Relaxed crystal structures

Sm2Th3O9 (I-4m2), relaxed in r2SCAN:
{"group": "I-4m2", "cell": {"a": 3.948, "c": 27.841}, "sites": [["Sm", "4e", 0, 0, 0.1951], ["Th", "2a", 0, 0, 0], ["Th", "4e", 0, 0, 0.3988], ["O", "2c", 0, 0.5, 0.25], ["O", "4f", 0, 0.5, 0.0471], ["O", "4f", 0, 0.5, 0.1462], ["O", "4f", 0, 0.5, 0.554], ["O", "4f", 0, 0.5, 0.6577]]}

Th(SO4)F2 (P4/n), relaxed in r2SCAN:
{"group": "P4/n", "origin": 2, "cell": {"a": 5.924, "c": 6.785}, "sites": [["Th", "2c", 0.25, 0.25, 0.1628], ["S", "2b", 0.25, 0.75, 0.5], ["F", "4d", 0, 0, 0], ["O", "8g", 0.3246, 0.5644, 0.3727]]}

ThPO3F3 (Pc), relaxed in r2SCAN:
{"group": "Pn", "cell": {"a": 6.251, "b": 6.895, "c": 5.71, "beta": 90.68}, "sites": [["Th", "2a", 0.235, 0.1548, 0.25], ["P", "2a", 0.2885, 0.4931, 0.7436], ["F", "2a", -0.0058, 0.0028, 0.993], ["F", "2a", 0.5041, 1.018, 0.9986], ["F", "2a", 0.0897, 0.6174, 0.6601], ["O", "2a", 0.347, 0.3761, 0.5315], ["O", "2a", 0.2127, 0.3671, 0.9405], ["O", "2a", 0.4447, 0.6471, 0.8181]]}

Th(PO4)F (P21/m), relaxed in r2SCAN:
{"group": "P2_1/m", "cell": {"a": 4.673, "b": 7.111, "c": 6.565, "beta": 107.14}, "sites": [["Th", "2e", 0.0504, 0.25, 0.8552], ["P", "2e", 0.7672, 0.25, 0.2505], ["O", "4f", 0.8825, 0.0785, 0.1491], ["O", "2e", 0.899, 0.25, 0.4905], ["O", "2e", 0.4288, 0.25, 0.1801], ["F", "2e", 0.5158, 0.25, 0.7752]]}

ThP2O7 (R-3m), relaxed in r2SCAN:
{"group": "R-3m", "cell": {"a": 5.818, "c": 19.735}, "sites": [["Th", "3a", 0, 0, 0], ["P", "6c", 0, 0, 0.4205], ["O", "3b", 0, 0, 0.5], ["O", "18h", 0.1441, 0.8559, 0.6016]]}

Th(SO4)F2 (C2/c), relaxed in r2SCAN:
{"group": "C2/c", "cell": {"a": 6.91, "b": 13.972, "c": 5.536, "beta": 93.37}, "sites": [["Th", "4e", 0, 0.1008, 0.25], ["S", "4e", 0, 0.2893, 0.75], ["F", "8f", 0.1536, -0.0337, 0.0982], ["O", "8f", 0.0237, 0.2286, 0.5364], ["O", "8f", 0.1718, 0.3501, 0.7919]]}

ThPO3F3 (Cc), relaxed in r2SCAN:
{"group": "Cc", "cell": {"a": 7.249, "b": 13.862, "c": 5.723, "beta": 92.51}, "sites": [["Th", "4a", 0, 0.0988, 0.25], ["P", "4a", 0.0451, 0.2766, 0.7551], ["F", "4a", 0.1667, -0.0215, 0.0662], ["F", "4a", -0.1466, -0.0313, 0.408], ["F", "4a", -0.1353, 0.3417, 0.7622], ["O", "4a", 0.021, 0.2187, 0.5338], ["O", "4a", 0.0419, 0.2172, 0.9753], ["O", "4a", 0.1999, 0.3482, 0.7543]]}
